Relaxed structures: Pmmn Cu3Ge(001) on Fm-3m TiC(100)

3 cells of Cu3Ge(001) on 7 of TiC(100), with [1-10] along [01-3]; the film is strained by +2.9% and −2.1% in the plane and −0.1% along its normal. The learned potential PET-MAD placed the film on the substrate, for up to three pairs of terminations. DFT then relaxed up to 6 Å on each side of the interface, with the rest of the substrate held and the rest of the film rigid, and the same atoms of each slab alone.

The interface (42 C, 54 Cu, 18 Ge and 42 Ti atoms), relaxed in r2SCAN+rVV10:
156
Lattice="3.0589 6.1178 0 -9.1767 3.0589 0 0 0 38.4" pbc="T T F"
C -0.001 0 6.87
C -6.119 3.059 6.87
C -3.06 3.059 6.87
C -0.001 3.059 6.87
C -6.119 6.118 6.87
C -3.06 6.118 6.87
C -0.001 6.118 6.87
Ti -4.59 1.53 6.97
Ti -1.531 1.53 6.97
Ti -7.649 4.589 6.97
Ti -4.59 4.589 6.97
Ti -1.531 4.589 6.97
Ti 1.528 4.589 6.97
Ti -4.59 7.648 6.97
C -1.531 1.529 9.043
C -7.649 4.588 9.043
C -4.59 4.588 9.043
C -1.531 4.588 9.043
C 1.528 4.588 9.043
C -4.59 7.647 9.043
C -1.531 7.647 9.043
Ti -0.001 0.002 9.059
Ti -6.119 3.061 9.059
Ti -3.06 3.061 9.059
Ti -0.001 3.061 9.059
Ti -6.119 6.12 9.059
Ti -3.06 6.12 9.059
Ti -0.001 6.12 9.059
Ti -4.589 1.532 11.204
Ti -1.53 1.532 11.204
C -6.118 3.058 11.196
C -3.059 3.058 11.196
C 0 3.058 11.196
Ti -7.648 4.591 11.204
Ti -4.589 4.591 11.204
Ti -1.53 4.591 11.204
Ti 1.528 4.591 11.204
C -6.118 6.117 11.196
C -3.059 6.117 11.196
C 0 6.117 11.196
C 3.058 6.117 11.196
Ti -4.589 7.649 11.204
Ti -3.061 6.122 13.35
Ti 0 0.002 13.362
C -4.589 1.532 13.353
C -1.528 1.527 13.369
Ti -6.123 3.062 13.357
Ti -3.06 3.058 13.354
Ti 0.002 3.055 13.359
C -7.651 4.591 13.374
C -4.59 4.592 13.364
C -1.529 4.585 13.359
C 1.529 4.586 13.372
Ti -6.121 6.122 13.362
Ti 0.002 6.116 13.353
C -4.591 7.654 13.363
Ti -4.585 1.539 15.482
Ti -1.524 1.52 15.507
C -6.12 3.076 15.536
C -3.059 3.056 15.53
Ti -7.651 4.596 15.522
Ti -4.598 4.598 15.489
Ti -1.527 4.57 15.483
Ti 1.532 4.581 15.512
C -6.122 6.125 15.546
C -3.061 6.12 15.499
C 0.005 6.109 15.512
Ti -4.6 7.666 15.504
C -0.004 0.004 15.562
C -0.003 3.049 15.551
Ti -3.046 6.125 17.522
C -4.59 1.538 17.601
Ti -6.108 3.085 17.62
Ti -3.061 3.061 17.613
C -1.54 4.58 17.642
Ti -6.106 6.137 17.646
Ti -0.017 6.085 17.559
C -4.576 7.672 17.643
Ti -0.01 0.005 17.677
C -1.552 1.504 17.714
Ti -0.017 3.051 17.65
C -7.644 4.604 17.732
C -4.57 4.612 17.671
C 1.512 4.575 17.713
Cu -4.241 7.702 19.549
Cu -1.607 4.808 19.619
Cu -4.378 4.985 19.601
Ge -1.54 7.34 19.596
Cu -1.933 1.067 19.676
Cu 1.271 4.549 19.704
Cu -7.527 4.725 19.723
Cu -3.221 3.049 20.413
Cu -5.683 3.105 20.6
Ge -0.542 2.753 20.687
Cu -6.06 9.132 20.727
Ge -5.854 6.512 20.757
Ge -3.019 4.792 21.979
Ge 0.947 5.634 22.017
Cu -3.625 7.229 22.026
Cu 1.427 3.072 22.131
Cu -2.48 1.929 22.301
Ge -7.229 3.599 22.264
Cu -4.779 2.841 22.888
Cu -0.813 3.888 22.907
Cu -5.372 5.334 22.889
Cu -1.298 6.402 22.899
Cu -0.24 1.276 22.96
Cu -5.949 7.894 22.955
Cu -2.818 3.379 24.341
Cu -3.353 5.89 24.293
Cu 1.238 4.36 24.374
Cu -7.403 4.873 24.416
Cu 0.736 6.868 24.423
Cu -3.815 8.407 24.367
Ge -4.609 1.548 25.116
Ge -0.53 2.567 25.116
Ge -5.628 6.646 25.116
Cu -0.022 0.018 25.157
Cu -5.12 4.096 25.157
Cu -1.042 5.116 25.157
Cu -2.57 2.057 26.63
Cu 1.508 3.077 26.63
Cu -3.59 7.155 26.63
Ge -7.159 3.586 26.671
Ge -3.08 4.606 26.671
Ge 0.998 5.626 26.671
Cu -0.273 1.296 27.347
Cu -4.872 2.816 27.346
Cu -0.793 3.836 27.346
Cu -5.371 5.374 27.347
Cu -1.292 6.394 27.347
Cu -5.891 7.914 27.346
Cu -6.902 2.325 28.885
Cu -2.823 3.344 28.885
Cu 1.255 4.364 28.885
Cu -7.423 4.848 28.884
Cu -3.344 5.867 28.884
Cu 0.735 6.887 28.884
Cu -0.026 0.016 29.5
Ge -4.611 1.547 29.511
Ge -0.532 2.567 29.511
Cu -5.124 4.095 29.5
Cu -1.045 5.114 29.5
Ge -5.63 6.645 29.511
Cu -2.572 2.058 31.132
Cu 1.507 3.078 31.132
Cu -3.592 7.156 31.132
Ge -7.162 3.587 31.294
Ge -3.083 4.606 31.294
Ge 0.995 5.626 31.294
Cu -0.271 1.29 31.648
Cu -4.876 2.821 31.648
Cu -0.797 3.84 31.648
Cu -5.37 5.368 31.648
Cu -1.291 6.388 31.648
Cu -5.895 7.919 31.648

The strained slab of Pmmn Cu3Ge(001) alone (54 Cu and 18 Ge atoms), relaxed in r2SCAN+rVV10:
72
Lattice="3.0589 6.1178 0 -9.1767 3.0589 0 0 0 25.6" pbc="T T F"
Cu -2.341 0.784 7.013
Cu -6.913 2.318 7.013
Cu -2.834 3.338 7.013
Cu 1.244 4.357 7.013
Cu -7.44 4.863 7.013
Cu -3.361 5.882 7.013
Ge -4.626 1.552 7.362
Ge -0.548 2.571 7.362
Ge -5.646 6.65 7.362
Cu -0.038 0.023 7.538
Cu -5.136 4.101 7.538
Cu -1.058 5.121 7.538
Ge -7.172 3.592 9.136
Ge -3.094 4.612 9.136
Ge 0.985 5.631 9.136
Cu -2.583 2.062 9.163
Cu 1.496 3.082 9.163
Cu -3.602 7.16 9.163
Cu -0.279 1.312 9.798
Cu -4.886 2.813 9.797
Cu -0.808 3.833 9.797
Cu -5.377 5.391 9.798
Cu -1.299 6.41 9.798
Cu -5.906 7.911 9.797
Cu -2.331 0.784 11.324
Cu -6.911 2.321 11.323
Cu -2.832 3.341 11.323
Cu 1.246 4.361 11.323
Cu -7.429 4.862 11.324
Cu -3.351 5.882 11.324
Ge -4.62 1.553 12.024
Ge -0.541 2.573 12.024
Ge -5.64 6.652 12.024
Cu -0.033 0.023 12.065
Cu -5.131 4.102 12.065
Cu -1.053 5.121 12.065
Cu -2.581 2.063 13.538
Cu 1.497 3.083 13.538
Cu -3.601 7.161 13.538
Ge -7.17 3.592 13.579
Ge -3.092 4.612 13.579
Ge 0.987 5.631 13.579
Cu -0.284 1.301 14.255
Cu -4.883 2.822 14.254
Cu -0.804 3.841 14.254
Cu -5.382 5.38 14.255
Cu -1.303 6.399 14.255
Cu -5.902 7.92 14.254
Cu -6.913 2.33 15.793
Cu -2.834 3.35 15.793
Cu 1.244 4.37 15.793
Cu -7.434 4.854 15.792
Cu -3.355 5.873 15.792
Cu 0.723 6.893 15.792
Cu -0.037 0.022 16.407
Ge -4.622 1.553 16.419
Ge -0.543 2.572 16.419
Cu -5.135 4.1 16.407
Cu -1.056 5.12 16.407
Ge -5.641 6.651 16.419
Cu -2.583 2.064 18.04
Cu 1.496 3.083 18.04
Cu -3.603 7.162 18.04
Ge -7.173 3.592 18.202
Ge -3.095 4.612 18.202
Ge 0.984 5.632 18.202
Cu -0.282 1.295 18.555
Cu -4.887 2.826 18.556
Cu -0.808 3.846 18.556
Cu -5.381 5.374 18.555
Cu -1.302 6.393 18.555
Cu -5.906 7.924 18.556

The interface (42 C, 54 Cu, 18 Ge and 42 Ti atoms), relaxed in r2SCAN+rVV10:
156
Lattice="3.0589 6.1178 0 -9.1767 3.0589 0 0 0 38.4" pbc="T T F"
C -0.001 0 6.763
C -6.119 3.059 6.763
C -3.06 3.059 6.763
C -0.001 3.059 6.763
C -6.119 6.118 6.763
C -3.06 6.118 6.763
C -0.001 6.118 6.763
Ti -4.59 1.53 6.864
Ti -1.531 1.53 6.864
Ti -7.649 4.589 6.864
Ti -4.59 4.589 6.864
Ti -1.531 4.589 6.864
Ti 1.528 4.589 6.864
Ti -4.59 7.648 6.864
C -1.531 1.529 8.936
C -7.649 4.588 8.936
C -4.59 4.588 8.936
C -1.531 4.588 8.936
C 1.528 4.588 8.936
C -4.59 7.647 8.936
C -1.531 7.647 8.936
Ti -0.001 0.002 8.953
Ti -6.119 3.061 8.953
Ti -3.06 3.061 8.953
Ti -0.001 3.061 8.953
Ti -6.119 6.12 8.953
Ti -3.06 6.12 8.953
Ti -0.001 6.12 8.953
Ti -4.589 1.532 11.097
Ti -1.53 1.532 11.097
C -6.118 3.058 11.089
C -3.059 3.058 11.089
C 0 3.058 11.089
Ti -7.648 4.591 11.097
Ti -4.589 4.591 11.097
Ti -1.53 4.591 11.097
Ti 1.528 4.591 11.097
C -6.118 6.117 11.089
C -3.059 6.117 11.089
C 0 6.117 11.089
C 3.058 6.117 11.089
Ti -4.589 7.649 11.097
Ti 0 0.001 13.247
Ti -6.115 3.057 13.249
Ti -3.058 3.057 13.248
Ti -6.117 6.117 13.239
Ti -0.001 6.121 13.248
C -4.587 1.529 13.263
C -1.529 1.532 13.259
Ti -0.001 3.061 13.25
C -7.646 4.588 13.255
C -4.587 4.586 13.26
C -1.529 4.59 13.258
C 1.529 4.591 13.255
Ti -3.056 6.117 13.251
C -4.587 7.646 13.256
Ti -4.584 1.527 15.402
Ti -1.523 1.538 15.394
C -9.173 3.064 15.426
C -6.117 3.052 15.438
C -3.055 3.058 15.442
C 0.001 3.061 15.427
Ti -7.653 4.586 15.382
Ti -4.581 4.579 15.384
Ti -1.527 4.584 15.392
Ti 1.528 4.593 15.378
C -6.116 6.118 15.396
C -3.055 6.116 15.435
C 0.003 6.121 15.424
Ti -4.585 7.651 15.381
Ti -6.121 6.112 17.411
Ti -0.009 0.011 17.508
Ti -6.119 3.071 17.522
Ti -3.048 3.07 17.526
Ti 0.019 3.074 17.527
Ti -3.062 6.094 17.509
Ti 0.026 6.11 17.476
C -4.597 1.538 17.603
C -1.512 1.531 17.571
C -7.642 4.598 17.552
C -4.59 4.579 17.566
C -1.517 4.592 17.555
C 1.533 4.603 17.56
C -4.596 7.631 17.563
Cu -1.602 1.49 19.524
Cu -4.832 4.632 19.528
Cu -1.489 4.762 19.481
Cu -7.328 4.875 19.463
Ge -4.905 7.387 19.53
Cu 1.79 4.565 19.553
Ge -1.194 7.428 19.587
Cu -6.297 2.675 20.461
Ge 0.023 3.167 20.522
Cu -8.824 3.334 20.474
Cu -3.099 3.217 20.644
Cu -3.194 6.093 20.658
Cu -6.175 6.031 21.339
Cu -1.038 1.704 22.043
Cu -1.427 4.598 22.023
Cu -5.156 3.856 22.085
Cu -1.748 7.396 22.114
Cu 2.456 5.262 22.267
Ge -7.638 4.182 22.633
Cu -4.235 7.817 22.688
Cu 0.825 3.544 22.845
Ge -3.62 5.428 22.945
Ge 0.337 6.269 22.873
Cu -3.075 2.78 23.034
Cu -0.579 0.692 24.37
Ge -5.202 2.262 24.38
Ge -1.093 3.226 24.406
Cu -5.72 4.779 24.369
Cu -1.594 5.792 24.376
Ge -6.19 7.282 24.365
Cu -2.891 1.462 25.15
Cu 1.187 2.482 25.15
Cu -7.468 2.982 25.15
Cu -3.389 4.001 25.15
Cu 0.689 5.021 25.15
Cu -3.911 6.56 25.15
Cu -0.839 1.964 26.612
Cu -5.44 3.502 26.612
Cu -1.362 4.521 26.612
Cu 2.717 5.541 26.612
Cu -5.938 6.042 26.612
Cu -1.859 7.062 26.612
Ge -7.727 4.261 27.298
Ge -3.648 5.281 27.298
Ge 0.43 6.301 27.298
Cu -3.14 2.732 27.375
Cu 0.938 3.752 27.375
Cu -4.16 7.83 27.375
Cu -0.595 0.695 28.839
Cu -5.693 4.774 28.839
Cu -1.614 5.793 28.839
Ge -5.18 2.224 28.878
Ge -1.101 3.244 28.878
Ge -6.199 7.322 28.878
Cu -2.888 1.434 29.55
Cu 1.19 2.453 29.55
Cu -3.908 6.532 29.55
Cu -7.476 3.01 29.55
Cu -3.398 4.03 29.55
Cu 0.681 5.049 29.55
Cu -0.836 1.949 31.087
Cu -5.448 3.515 31.085
Cu -1.369 4.535 31.085
Cu 2.709 5.555 31.085
Cu -5.934 6.028 31.087
Cu -1.855 7.047 31.087
Cu -3.142 2.731 31.678
Cu 0.937 3.751 31.678
Cu -4.161 7.829 31.678
Ge -7.73 4.261 31.781
Ge -3.652 5.281 31.781
Ge 0.427 6.301 31.781

The strained slab of Pmmn Cu3Ge(001) alone (54 Cu and 18 Ge atoms), relaxed in r2SCAN+rVV10:
72
Lattice="3.0589 6.1178 0 -9.1767 3.0589 0 0 0 25.6" pbc="T T F"
Ge -5.162 2.226 6.834
Ge -1.083 3.246 6.834
Ge -6.182 7.325 6.834
Cu -0.573 0.697 6.943
Cu -5.672 4.775 6.943
Cu -1.593 5.795 6.943
Cu -2.881 1.484 7.545
Cu 1.197 2.504 7.545
Cu -7.443 2.969 7.545
Cu -3.364 3.988 7.545
Cu 0.714 5.008 7.545
Cu -3.901 6.583 7.545
Cu -0.827 1.991 9.074
Cu -5.418 3.481 9.074
Cu -1.34 4.501 9.074
Cu 2.739 5.52 9.074
Cu -5.925 6.07 9.074
Cu -1.846 7.089 9.074
Cu -3.123 2.736 9.806
Cu 0.956 3.756 9.806
Ge -7.711 4.266 9.759
Ge -3.632 5.286 9.759
Ge 0.446 6.305 9.759
Cu -4.142 7.835 9.806
Cu -0.573 0.697 11.295
Cu -5.671 4.776 11.295
Cu -1.592 5.795 11.295
Ge -5.161 2.226 11.363
Ge -1.083 3.246 11.363
Ge -6.181 7.325 11.363
Cu -2.873 1.466 12.07
Cu 1.206 2.486 12.07
Cu -7.449 2.986 12.07
Cu -3.371 4.006 12.07
Cu 0.708 5.025 12.07
Cu -3.892 6.564 12.07
Cu -0.821 1.968 13.532
Cu -5.422 3.506 13.532
Cu -1.343 4.526 13.532
Cu 2.735 5.545 13.532
Cu -5.919 6.046 13.532
Cu -1.841 7.066 13.532
Ge -7.709 4.266 14.218
Ge -3.63 5.285 14.218
Ge 0.448 6.305 14.218
Cu -3.122 2.737 14.295
Cu 0.957 3.756 14.295
Cu -4.141 7.835 14.295
Cu -0.576 0.7 15.76
Ge -5.162 2.228 15.798
Ge -1.083 3.248 15.798
Cu -5.674 4.778 15.76
Cu -1.596 5.798 15.76
Ge -6.181 7.326 15.798
Cu -2.87 1.438 16.47
Cu 1.209 2.458 16.47
Cu -7.458 3.014 16.47
Cu -3.379 4.034 16.47
Cu 0.699 5.054 16.47
Cu -3.889 6.536 16.47
Cu -0.818 1.954 18.007
Cu -5.429 3.52 18.005
Cu -1.351 4.54 18.005
Cu 2.728 5.559 18.005
Cu -5.916 6.032 18.007
Cu -1.837 7.052 18.007
Cu -3.123 2.735 18.598
Cu 0.955 3.755 18.598
Cu -4.143 7.833 18.598
Ge -7.712 4.266 18.701
Ge -3.634 5.285 18.701
Ge 0.445 6.305 18.701
